Relaxed structures from a DFT study of Ru(EtCp)2 adsorbed on hydroxylated rutile SnO2(110), with 4.7 terminal OH and 4.7 bridging OH per nm²

They can include metastable forms and reference structures, such as a clean host or a free molecule. Learned potentials proposed many of the starting structures, and made any amorphous part.

A slab (C14H42O108RuSn48), relaxed in r2SCAN+rVV10 with the first 90 atoms held:
213
Lattice="11.7086 0 0 4.0184 10.9974 0 0 0 39" pbc="T T F"
H 0.828 0.143 5.003
H 3.453 1.976 5.006
H 6.062 3.806 5
H 8.692 5.643 5.003
H 11.317 7.475 5.007
H 13.927 9.304 5.001
O 2.922 1.295 5.444
O 5.537 3.125 5.444
O 8.164 4.962 5.444
O 10.786 6.794 5.445
O 13.402 8.622 5.445
O 4.319 10.459 5.444
H 6.565 1.755 5.693
H 9.187 3.588 5.692
H 11.807 5.422 5.694
H 2.718 7.256 5.695
H 5.341 9.089 5.694
H 7.963 10.921 5.693
O 7.095 1.01 6.107
O 9.716 2.843 6.107
O 12.337 4.676 6.109
O 3.249 6.51 6.108
O 5.871 8.343 6.108
O 8.492 10.176 6.108
O 9.669 0.12 7.24
O 12.29 1.953 7.241
O 3.202 3.786 7.242
O 5.824 5.619 7.24
O 8.445 7.452 7.241
O 11.066 9.284 7.242
Sn 2.659 1.777 7.392
Sn 5.279 3.61 7.392
Sn 7.901 5.443 7.391
Sn 10.522 7.275 7.392
Sn 13.143 9.109 7.392
Sn 4.056 10.942 7.392
Sn 8.5 1.793 7.465
Sn 11.122 3.626 7.466
Sn 2.034 5.459 7.466
Sn 4.655 7.292 7.465
Sn 7.277 9.125 7.465
Sn 9.898 10.958 7.466
O 4.719 1.633 7.638
O 7.339 3.466 7.635
O 9.961 5.299 7.638
O 12.582 7.132 7.638
O 3.494 8.965 7.635
O 6.116 10.798 7.637
O 7.262 0.776 8.745
O 9.883 2.609 8.745
O 12.504 4.442 8.746
O 3.417 6.274 8.745
O 6.038 8.107 8.745
O 8.659 9.94 8.746
O 11.658 0.071 9.449
O 2.571 1.904 9.449
O 5.192 3.738 9.449
O 7.813 5.571 9.449
O 10.434 7.403 9.45
O 13.056 9.236 9.45
Sn 1.314 0.911 10.747
O 5.114 1.058 10.712
Sn 3.936 2.744 10.747
O 7.735 2.891 10.712
Sn 6.556 4.577 10.747
O 10.356 4.724 10.713
Sn 9.178 6.41 10.747
O 12.977 6.557 10.713
Sn 11.799 8.243 10.747
O 3.89 8.39 10.713
Sn 14.42 10.076 10.748
O 6.511 10.223 10.714
Sn 7.173 0.904 10.802
Sn 9.794 2.737 10.802
Sn 12.415 4.57 10.802
Sn 3.328 6.403 10.802
Sn 5.949 8.236 10.802
Sn 8.57 10.069 10.803
O 9.226 0.759 10.857
O 11.847 2.592 10.857
O 2.76 4.425 10.857
O 5.381 6.258 10.858
O 8.002 8.091 10.858
O 10.623 9.924 10.857
O 2.657 1.782 12.054
O 5.278 3.615 12.054
O 7.899 5.448 12.054
O 10.52 7.28 12.055
O 13.141 9.114 12.055
O 4.054 10.947 12.054
O 7.122 0.976 12.85
O 9.745 2.81 12.849
O 12.365 4.642 12.849
O 3.277 6.476 12.85
O 5.898 8.309 12.85
O 8.52 10.141 12.85
O 9.641 0.165 14.045
O 12.262 1.998 14.046
O 3.177 3.832 14.046
O 5.797 5.664 14.046
O 8.417 7.496 14.048
O 11.039 9.331 14.047
Sn 11.694 0.02 14.097
Sn 2.607 1.854 14.097
Sn 5.229 3.686 14.099
Sn 7.849 5.519 14.1
Sn 10.47 7.352 14.1
Sn 13.091 9.184 14.1
Sn 5.844 0.014 14.157
O 4.667 1.7 14.192
Sn 8.466 1.846 14.152
O 7.288 3.532 14.194
Sn 11.087 3.68 14.157
O 9.908 5.365 14.194
Sn 13.709 5.513 14.155
O 12.53 7.198 14.195
Sn 4.621 7.345 14.156
O 3.442 9.031 14.195
Sn 7.241 9.178 14.154
O 6.063 10.864 14.194
O 7.213 0.853 15.456
O 9.83 2.68 15.455
O 12.455 4.516 15.454
O 3.365 6.35 15.456
O 5.986 8.183 15.456
O 8.607 10.013 15.453
O 11.603 0.148 16.155
O 2.518 1.983 16.153
O 5.145 3.814 16.158
O 7.759 5.644 16.159
O 10.383 7.482 16.159
O 13.001 9.314 16.159
O 5.056 1.119 17.252
O 7.688 2.954 17.289
O 10.306 4.79 17.251
O 12.927 6.622 17.273
O 3.839 8.453 17.271
O 6.459 10.286 17.27
Sn 1.282 0.962 17.428
Sn 3.902 2.796 17.431
Sn 6.524 4.628 17.443
Sn 9.145 6.462 17.434
Sn 11.764 8.293 17.439
Sn 14.387 10.124 17.432
Sn 7.119 0.976 17.51
Sn 9.745 2.811 17.51
Sn 12.364 4.644 17.509
Sn 3.278 6.476 17.513
Sn 5.899 8.308 17.512
Sn 8.519 10.143 17.509
O 9.2 0.803 17.687
O 11.823 2.632 17.663
O 2.733 4.469 17.666
O 5.356 6.301 17.672
O 7.976 8.135 17.669
O 10.595 9.964 17.666
O 2.686 1.747 18.788
O 5.309 3.568 18.798
O 7.937 5.411 18.8
O 10.551 7.24 18.8
O 13.169 9.082 18.799
O 4.085 10.909 18.79
H 3.214 1.001 19.203
H 5.833 2.803 19.193
H 8.489 4.668 19.195
H 11.082 6.49 19.206
H 13.7 8.339 19.216
H 4.613 10.16 19.202
O 6.807 1.437 19.45
O 9.551 3.364 19.447
O 12.096 5.111 19.463
O 3.021 6.961 19.463
O 5.636 8.798 19.463
O 8.258 10.627 19.462
H 6.259 0.756 19.866
H 11.527 4.436 19.863
H 2.5 6.277 19.908
H 5.101 8.12 19.902
H 7.717 9.952 19.896
H 9.16 2.708 20.05
H 9.571 0.622 20.249
H 11.728 2.162 20.572
H 7.323 3.722 20.888
H 1.402 0.165 21.232
C 9.652 0.563 21.324
H 9.871 4.849 21.35
H 2.315 1.669 21.435
C 11.875 1.912 21.627
C 1.454 1.101 21.793
C 7.474 3.523 21.938
H 11.935 10.254 21.858
C 10.68 1.16 22.122
H 11.977 2.858 22.166
H 8.958 6.092 22.168
C 12.798 10.82 22.176
C 9.481 5.141 22.329
H 5.816 2.092 22.394
C 6.661 2.669 22.739
H 1.622 0.847 22.842
Ru 8.706 1.917 22.78
C 8.481 4.117 22.766
H 11.375 6.025 22.893
C 10.626 5.351 23.311
C 10.424 0.784 23.482
H 11.115 4.404 23.548
C 13.281 10.95 23.514
C 7.163 2.721 24.075
C 8.284 3.607 24.09
H 10.272 5.785 24.248
H 11.024 1.066 24.335
H 12.843 10.505 24.395
H 6.768 2.184 24.924
H 8.879 3.853 24.956

A slab (C14H42O108RuSn48), relaxed in r2SCAN+rVV10 with the first 90 atoms held:
213
Lattice="11.7086 0 0 4.0184 10.9974 0 0 0 39" pbc="T T F"
H 0.828 0.143 5.003
H 3.453 1.976 5.006
H 6.062 3.806 5
H 8.692 5.643 5.003
H 11.317 7.475 5.007
H 13.927 9.304 5.001
O 2.922 1.295 5.444
O 5.537 3.125 5.444
O 8.164 4.962 5.444
O 10.786 6.794 5.445
O 13.402 8.622 5.445
O 4.319 10.459 5.444
H 6.565 1.755 5.693
H 9.187 3.588 5.692
H 11.807 5.422 5.694
H 2.718 7.256 5.695
H 5.341 9.089 5.694
H 7.963 10.921 5.693
O 7.095 1.01 6.107
O 9.716 2.843 6.107
O 12.337 4.676 6.109
O 3.249 6.51 6.108
O 5.871 8.343 6.108
O 8.492 10.176 6.108
O 9.669 0.12 7.24
O 12.29 1.953 7.241
O 3.202 3.786 7.242
O 5.824 5.619 7.24
O 8.445 7.452 7.241
O 11.066 9.284 7.242
Sn 2.659 1.777 7.392
Sn 5.279 3.61 7.392
Sn 7.901 5.443 7.391
Sn 10.522 7.275 7.392
Sn 13.143 9.109 7.392
Sn 4.056 10.942 7.392
Sn 8.5 1.793 7.465
Sn 11.122 3.626 7.466
Sn 2.034 5.459 7.466
Sn 4.655 7.292 7.465
Sn 7.277 9.125 7.465
Sn 9.898 10.958 7.466
O 4.719 1.633 7.638
O 7.339 3.466 7.635
O 9.961 5.299 7.638
O 12.582 7.132 7.638
O 3.494 8.965 7.635
O 6.116 10.798 7.637
O 7.262 0.776 8.745
O 9.883 2.609 8.745
O 12.504 4.442 8.746
O 3.417 6.274 8.745
O 6.038 8.107 8.745
O 8.659 9.94 8.746
O 11.658 0.071 9.449
O 2.571 1.904 9.449
O 5.192 3.738 9.449
O 7.813 5.571 9.449
O 10.434 7.403 9.45
O 13.056 9.236 9.45
Sn 1.314 0.911 10.747
O 5.114 1.058 10.712
Sn 3.936 2.744 10.747
O 7.735 2.891 10.712
Sn 6.556 4.577 10.747
O 10.356 4.724 10.713
Sn 9.178 6.41 10.747
O 12.977 6.557 10.713
Sn 11.799 8.243 10.747
O 3.89 8.39 10.713
Sn 14.42 10.076 10.748
O 6.511 10.223 10.714
Sn 7.173 0.904 10.802
Sn 9.794 2.737 10.802
Sn 12.415 4.57 10.802
Sn 3.328 6.403 10.802
Sn 5.949 8.236 10.802
Sn 8.57 10.069 10.803
O 9.226 0.759 10.857
O 11.847 2.592 10.857
O 2.76 4.425 10.857
O 5.381 6.258 10.858
O 8.002 8.091 10.858
O 10.623 9.924 10.857
O 2.657 1.782 12.054
O 5.278 3.615 12.054
O 7.899 5.448 12.054
O 10.52 7.28 12.055
O 13.141 9.114 12.055
O 4.054 10.947 12.054
O 9.743 2.809 12.85
O 12.365 4.643 12.849
O 3.276 6.476 12.849
O 5.899 8.309 12.849
O 7.123 0.977 12.851
O 8.521 10.141 12.851
O 9.641 0.165 14.046
O 12.264 1.999 14.048
O 3.176 3.832 14.046
O 5.795 5.663 14.046
O 8.417 7.497 14.047
O 11.039 9.33 14.046
Sn 11.695 0.021 14.098
Sn 2.608 1.854 14.099
Sn 5.228 3.686 14.102
Sn 7.848 5.519 14.099
Sn 10.47 7.352 14.097
Sn 13.092 9.185 14.098
Sn 5.846 0.014 14.156
O 4.667 1.699 14.195
Sn 8.465 1.846 14.158
O 7.287 3.531 14.194
Sn 11.087 3.68 14.155
O 9.908 5.365 14.193
Sn 13.708 5.512 14.155
O 12.53 7.198 14.195
Sn 4.62 7.345 14.153
O 3.442 9.031 14.195
Sn 7.242 9.179 14.156
O 6.064 10.864 14.192
O 7.211 0.848 15.462
O 9.832 2.682 15.455
O 12.454 4.517 15.454
O 3.365 6.351 15.455
O 5.985 8.18 15.452
O 8.609 10.02 15.457
O 11.605 0.149 16.155
O 2.524 1.98 16.158
O 5.139 3.811 16.163
O 7.757 5.645 16.156
O 10.379 7.484 16.153
O 13 9.316 16.156
O 5.068 1.123 17.289
O 7.685 2.954 17.266
O 10.306 4.79 17.257
O 12.928 6.621 17.268
O 3.839 8.452 17.277
O 6.452 10.285 17.253
Sn 1.28 0.965 17.433
Sn 3.901 2.794 17.444
Sn 6.523 4.626 17.439
Sn 9.141 6.46 17.43
Sn 11.764 8.292 17.428
Sn 14.389 10.124 17.429
Sn 7.125 0.977 17.521
Sn 9.744 2.814 17.509
Sn 12.364 4.645 17.51
Sn 3.279 6.474 17.511
Sn 5.901 8.307 17.506
Sn 8.513 10.146 17.512
O 9.206 0.801 17.677
O 11.821 2.637 17.662
O 2.731 4.468 17.672
O 5.354 6.3 17.669
O 7.977 8.135 17.659
O 10.594 9.966 17.692
O 2.684 1.74 18.797
O 5.306 3.579 18.804
O 7.929 5.412 18.795
O 10.553 7.234 18.784
O 13.167 9.074 18.791
O 4.082 10.912 18.794
H 3.21 0.983 19.203
H 5.83 2.839 19.227
H 8.468 4.669 19.205
H 11.082 6.484 19.197
H 13.689 8.323 19.203
H 4.614 10.171 19.208
O 6.925 1.506 19.464
O 9.509 3.327 19.455
O 12.092 5.126 19.463
O 3.011 6.951 19.464
O 5.656 8.792 19.458
O 8.196 10.604 19.457
H 9.004 2.648 19.923
H 11.541 4.451 19.885
H 2.489 6.261 19.899
H 5.135 8.109 19.904
H 7.636 9.921 19.856
H 6.636 0.781 20.036
H 10.383 9.329 20.252
H 9.342 0.451 20.399
H 14.864 9.318 20.827
C 10.461 9.2 21.32
C 9.294 0.448 21.479
H 11.908 7.502 21.527
C 15.076 9.574 21.867
H 4.345 10.074 21.863
H 7.821 2.075 21.951
C 11.264 8.233 21.997
H 9.051 10.748 22.102
C 8.49 1.301 22.298
H 4.232 7.638 22.307
C 9.748 9.949 22.305
C 14.047 10.556 22.327
Ru 11.893 10.233 22.598
H 14.211 7.76 22.65
C 3.451 8.297 22.69
C 11.06 8.381 23.408
C 10.117 9.445 23.589
C 8.719 0.938 23.66
H 3.677 8.506 23.738
C 13.682 10.863 23.678
H 10.652 5.677 23.798
H 12.622 7.184 24.216
H 8.259 1.394 24.524
C 11.611 7.502 24.483
H 9.753 9.8 24.541
H 14.055 10.369 24.562
C 10.728 6.272 24.71
H 9.718 6.568 24.998
H 11.697 8.075 25.41
H 11.136 5.635 25.497

A slab (C14H42O108RuSn48), relaxed in r2SCAN+rVV10 with the first 90 atoms held:
213
Lattice="11.7086 0 0 4.0184 10.9974 0 0 0 39" pbc="T T F"
H 0.828 0.143 5.003
H 3.453 1.976 5.006
H 6.062 3.806 5
H 8.692 5.643 5.003
H 11.317 7.475 5.007
H 13.927 9.304 5.001
O 2.922 1.295 5.444
O 5.537 3.125 5.444
O 8.164 4.962 5.444
O 10.786 6.794 5.445
O 13.402 8.622 5.445
O 4.319 10.459 5.444
H 6.565 1.755 5.693
H 9.187 3.588 5.692
H 11.807 5.422 5.694
H 2.718 7.256 5.695
H 5.341 9.089 5.694
H 7.963 10.921 5.693
O 7.095 1.01 6.107
O 9.716 2.843 6.107
O 12.337 4.676 6.109
O 3.249 6.51 6.108
O 5.871 8.343 6.108
O 8.492 10.176 6.108
O 9.669 0.12 7.24
O 12.29 1.953 7.241
O 3.202 3.786 7.242
O 5.824 5.619 7.24
O 8.445 7.452 7.241
O 11.066 9.284 7.242
Sn 2.659 1.777 7.392
Sn 5.279 3.61 7.392
Sn 7.901 5.443 7.391
Sn 10.522 7.275 7.392
Sn 13.143 9.109 7.392
Sn 4.056 10.942 7.392
Sn 8.5 1.793 7.465
Sn 11.122 3.626 7.466
Sn 2.034 5.459 7.466
Sn 4.655 7.292 7.465
Sn 7.277 9.125 7.465
Sn 9.898 10.958 7.466
O 4.719 1.633 7.638
O 7.339 3.466 7.635
O 9.961 5.299 7.638
O 12.582 7.132 7.638
O 3.494 8.965 7.635
O 6.116 10.798 7.637
O 7.262 0.776 8.745
O 9.883 2.609 8.745
O 12.504 4.442 8.746
O 3.417 6.274 8.745
O 6.038 8.107 8.745
O 8.659 9.94 8.746
O 11.658 0.071 9.449
O 2.571 1.904 9.449
O 5.192 3.738 9.449
O 7.813 5.571 9.449
O 10.434 7.403 9.45
O 13.056 9.236 9.45
Sn 1.314 0.911 10.747
O 5.114 1.058 10.712
Sn 3.936 2.744 10.747
O 7.735 2.891 10.712
Sn 6.556 4.577 10.747
O 10.356 4.724 10.713
Sn 9.178 6.41 10.747
O 12.977 6.557 10.713
Sn 11.799 8.243 10.747
O 3.89 8.39 10.713
Sn 14.42 10.076 10.748
O 6.511 10.223 10.714
Sn 7.173 0.904 10.802
Sn 9.794 2.737 10.802
Sn 12.415 4.57 10.802
Sn 3.328 6.403 10.802
Sn 5.949 8.236 10.802
Sn 8.57 10.069 10.803
O 9.226 0.759 10.857
O 11.847 2.592 10.857
O 2.76 4.425 10.857
O 5.381 6.258 10.858
O 8.002 8.091 10.858
O 10.623 9.924 10.857
O 2.657 1.782 12.054
O 5.278 3.615 12.054
O 7.899 5.448 12.054
O 10.52 7.28 12.055
O 13.141 9.114 12.055
O 4.054 10.947 12.054
O 7.123 0.976 12.849
O 9.742 2.809 12.849
O 12.365 4.642 12.848
O 3.277 6.475 12.849
O 5.9 8.309 12.85
O 8.52 10.14 12.85
O 9.642 0.165 14.046
O 12.262 1.997 14.047
O 3.176 3.832 14.047
O 5.796 5.663 14.044
O 8.417 7.497 14.048
O 11.041 9.33 14.048
Sn 11.694 0.019 14.101
Sn 2.607 1.853 14.099
Sn 5.229 3.685 14.1
Sn 7.849 5.518 14.097
Sn 10.471 7.352 14.097
Sn 13.093 9.184 14.101
Sn 5.845 0.013 14.155
O 4.666 1.699 14.195
Sn 8.465 1.845 14.156
O 7.287 3.531 14.193
Sn 11.086 3.678 14.152
O 9.908 5.365 14.194
Sn 13.709 5.513 14.155
O 12.531 7.198 14.191
Sn 4.623 7.345 14.152
O 3.443 9.03 14.196
Sn 7.242 9.178 14.16
O 6.063 10.863 14.191
O 12.453 4.513 15.449
O 7.211 0.85 15.457
O 9.831 2.684 15.455
O 3.368 6.355 15.457
O 5.983 8.177 15.457
O 8.612 10.015 15.454
O 11.602 0.144 16.161
O 2.518 1.982 16.155
O 5.139 3.817 16.159
O 7.757 5.644 16.154
O 10.384 7.48 16.153
O 13.011 9.31 16.161
O 12.918 6.617 17.249
O 6.458 10.288 17.233
O 5.065 1.122 17.273
O 7.683 2.953 17.272
O 10.308 4.785 17.268
O 3.848 8.454 17.311
Sn 1.282 0.96 17.433
Sn 3.901 2.792 17.435
Sn 6.523 4.627 17.436
Sn 9.147 6.458 17.424
Sn 11.764 8.293 17.434
Sn 14.387 10.126 17.447
Sn 7.123 0.976 17.514
Sn 9.744 2.808 17.512
Sn 12.366 4.64 17.501
Sn 3.273 6.475 17.51
Sn 5.906 8.31 17.515
Sn 8.517 10.143 17.511
O 9.2 0.801 17.672
O 11.821 2.634 17.667
O 2.732 4.463 17.656
O 5.356 6.305 17.696
O 7.981 8.129 17.652
O 10.595 9.966 17.671
O 2.688 1.74 18.795
O 5.304 3.582 18.797
O 7.937 5.407 18.785
O 10.546 7.24 18.794
O 13.166 9.07 18.798
O 4.086 10.914 18.803
H 3.221 0.99 19.202
H 5.832 2.841 19.22
H 8.465 4.659 19.201
H 11.079 6.495 19.202
H 13.687 8.318 19.21
H 4.626 10.171 19.208
O 5.752 8.91 19.444
O 6.868 1.46 19.465
O 9.48 3.295 19.462
O 12.117 5.13 19.456
O 2.937 6.883 19.457
O 8.22 10.598 19.461
H 2.32 6.217 19.802
H 7.591 9.946 19.813
H 6.351 0.776 19.913
H 8.934 2.623 19.895
H 11.601 4.444 19.903
H 5.543 8.255 20.128
H 5.278 6.285 20.367
H 3.425 4.187 20.712
H 7.883 6.459 21.103
H 14.726 8.519 21.314
C 5.684 6.124 21.356
H 5.241 10.065 21.52
H 14.54 10.269 21.471
C 7.059 6.177 21.741
H 2.033 3.932 21.769
C 3.106 4.13 21.755
H 13.196 9.208 21.874
C 14.281 9.309 21.924
H 2.909 6.262 22.024
H 3.618 3.279 22.21
C 3.44 5.429 22.493
C 4.909 5.707 22.486
C 5.493 9.685 22.497
H 7.725 9.865 22.525
Ru 5.937 7.586 22.979
C 6.812 9.589 23.033
C 7.145 5.786 23.111
C 14.776 9.219 23.362
H 3.091 5.375 23.529
C 4.56 9.229 23.482
C 5.822 5.496 23.567
H 8.048 5.723 23.699
H 14.39 8.311 23.835
H 14.372 10.058 23.942
C 6.706 9.075 24.361
H 5.549 5.171 24.56
C 5.321 8.85 24.634
H 7.526 8.886 25.037
H 4.912 8.463 25.556

A slab (C14H42O108RuSn48), relaxed in r2SCAN+rVV10 with the first 90 atoms held:
213
Lattice="11.7086 0 0 4.0184 10.9974 0 0 0 39" pbc="T T F"
H 0.828 0.143 5.003
H 3.453 1.976 5.006
H 6.062 3.806 5
H 8.692 5.643 5.003
H 11.317 7.475 5.007
H 13.927 9.304 5.001
O 2.922 1.295 5.444
O 5.537 3.125 5.444
O 8.164 4.962 5.444
O 10.786 6.794 5.445
O 13.402 8.622 5.445
O 4.319 10.459 5.444
H 6.565 1.755 5.693
H 9.187 3.588 5.692
H 11.807 5.422 5.694
H 2.718 7.256 5.695
H 5.341 9.089 5.694
H 7.963 10.921 5.693
O 7.095 1.01 6.107
O 9.716 2.843 6.107
O 12.337 4.676 6.109
O 3.249 6.51 6.108
O 5.871 8.343 6.108
O 8.492 10.176 6.108
O 9.669 0.12 7.24
O 12.29 1.953 7.241
O 3.202 3.786 7.242
O 5.824 5.619 7.24
O 8.445 7.452 7.241
O 11.066 9.284 7.242
Sn 2.659 1.777 7.392
Sn 5.279 3.61 7.392
Sn 7.901 5.443 7.391
Sn 10.522 7.275 7.392
Sn 13.143 9.109 7.392
Sn 4.056 10.942 7.392
Sn 8.5 1.793 7.465
Sn 11.122 3.626 7.466
Sn 2.034 5.459 7.466
Sn 4.655 7.292 7.465
Sn 7.277 9.125 7.465
Sn 9.898 10.958 7.466
O 4.719 1.633 7.638
O 7.339 3.466 7.635
O 9.961 5.299 7.638
O 12.582 7.132 7.638
O 3.494 8.965 7.635
O 6.116 10.798 7.637
O 7.262 0.776 8.745
O 9.883 2.609 8.745
O 12.504 4.442 8.746
O 3.417 6.274 8.745
O 6.038 8.107 8.745
O 8.659 9.94 8.746
O 11.658 0.071 9.449
O 2.571 1.904 9.449
O 5.192 3.738 9.449
O 7.813 5.571 9.449
O 10.434 7.403 9.45
O 13.056 9.236 9.45
Sn 1.314 0.911 10.747
O 5.114 1.058 10.712
Sn 3.936 2.744 10.747
O 7.735 2.891 10.712
Sn 6.556 4.577 10.747
O 10.356 4.724 10.713
Sn 9.178 6.41 10.747
O 12.977 6.557 10.713
Sn 11.799 8.243 10.747
O 3.89 8.39 10.713
Sn 14.42 10.076 10.748
O 6.511 10.223 10.714
Sn 7.173 0.904 10.802
Sn 9.794 2.737 10.802
Sn 12.415 4.57 10.802
Sn 3.328 6.403 10.802
Sn 5.949 8.236 10.802
Sn 8.57 10.069 10.803
O 9.226 0.759 10.857
O 11.847 2.592 10.857
O 2.76 4.425 10.857
O 5.381 6.258 10.858
O 8.002 8.091 10.858
O 10.623 9.924 10.857
O 2.657 1.782 12.054
O 5.278 3.615 12.054
O 7.899 5.448 12.054
O 10.52 7.28 12.055
O 13.141 9.114 12.055
O 4.054 10.947 12.054
O 7.122 0.976 12.85
O 9.743 2.809 12.849
O 12.366 4.642 12.85
O 3.278 6.476 12.85
O 5.899 8.308 12.851
O 8.52 10.141 12.851
O 9.642 0.165 14.046
O 12.263 1.998 14.047
O 3.176 3.832 14.049
O 5.797 5.664 14.05
O 8.417 7.496 14.049
O 11.038 9.329 14.049
Sn 11.695 0.02 14.097
Sn 2.608 1.853 14.098
Sn 5.229 3.686 14.1
Sn 7.849 5.518 14.1
Sn 10.47 7.351 14.098
Sn 13.092 9.184 14.097
Sn 5.844 0.013 14.156
O 4.667 1.699 14.194
Sn 8.466 1.846 14.154
O 7.288 3.532 14.196
Sn 11.087 3.679 14.154
O 9.908 5.364 14.195
Sn 13.709 5.513 14.155
O 12.529 7.197 14.194
Sn 4.621 7.346 14.157
O 3.442 9.031 14.195
Sn 7.241 9.178 14.156
O 6.063 10.864 14.196
O 7.21 0.854 15.457
O 9.832 2.682 15.457
O 12.452 4.516 15.454
O 3.365 6.351 15.457
O 5.985 8.184 15.459
O 8.606 10.016 15.456
O 11.605 0.148 16.155
O 2.52 1.981 16.157
O 5.143 3.811 16.161
O 7.761 5.643 16.162
O 10.38 7.474 16.157
O 13.003 9.312 16.153
O 5.061 1.121 17.272
O 7.687 2.954 17.286
O 10.304 4.785 17.274
O 12.927 6.62 17.268
O 3.84 8.452 17.278
O 6.461 10.284 17.277
Sn 1.283 0.959 17.43
Sn 3.902 2.795 17.438
Sn 6.522 4.627 17.441
Sn 9.144 6.459 17.439
Sn 11.763 8.292 17.43
Sn 14.386 10.124 17.429
Sn 7.121 0.977 17.511
Sn 9.746 2.808 17.511
Sn 12.367 4.643 17.506
Sn 3.278 6.476 17.513
Sn 5.9 8.308 17.517
Sn 8.522 10.14 17.512
O 9.199 0.8 17.679
O 11.825 2.632 17.672
O 2.735 4.468 17.667
O 5.354 6.3 17.676
O 7.976 8.132 17.67
O 10.598 9.965 17.659
O 2.682 1.746 18.796
O 5.308 3.575 18.802
O 7.928 5.41 18.805
O 10.549 7.245 18.796
O 13.168 9.072 18.786
O 4.078 10.912 18.787
H 3.209 1.007 19.22
H 5.836 2.829 19.214
H 8.454 4.667 19.22
H 11.082 6.502 19.207
H 13.692 8.32 19.195
H 4.597 10.172 19.219
O 6.855 1.43 19.467
O 9.519 3.289 19.468
O 12.111 5.128 19.455
O 3.004 6.957 19.467
O 5.645 8.791 19.471
O 8.274 10.617 19.466
H 6.297 0.753 19.878
H 9.051 2.583 19.936
H 11.568 4.455 19.891
H 2.46 6.278 19.893
H 5.127 8.103 19.914
H 7.771 9.919 19.908
H 11.988 2.17 20.435
H 8.996 0.181 20.517
H 1.749 0.018 21.161
H 14.512 9.035 21.21
C 12.238 1.883 21.447
C 13.264 10.875 21.524
C 1.303 0.744 21.827
H 10.461 3.971 21.802
C 14.045 9.736 21.887
H 12.747 5.071 21.97
H 8.231 2.476 22.071
H 6.899 1.42 22.465
Ru 11.001 0.539 22.628
C 11.82 2.569 22.633
C 8.809 0.533 22.722
C 11.088 3.869 22.694
C 7.901 1.723 22.794
C 12.048 5.057 22.807
H 11.502 6.003 22.809
C 1.372 0.717 23.254
C 14.105 9.681 23.313
H 10.408 3.87 23.551
C 12.346 1.838 23.748
H 12.628 4.995 23.73
C 13.355 10.783 23.826
H 5.904 10.975 23.85
H 14.621 8.936 23.899
C 7.807 2.342 24.182
H 7.201 3.249 24.162
H 8.797 2.601 24.563
H 12.208 2.098 24.788
H 9.196 0.018 24.87
H 7.347 1.651 24.89
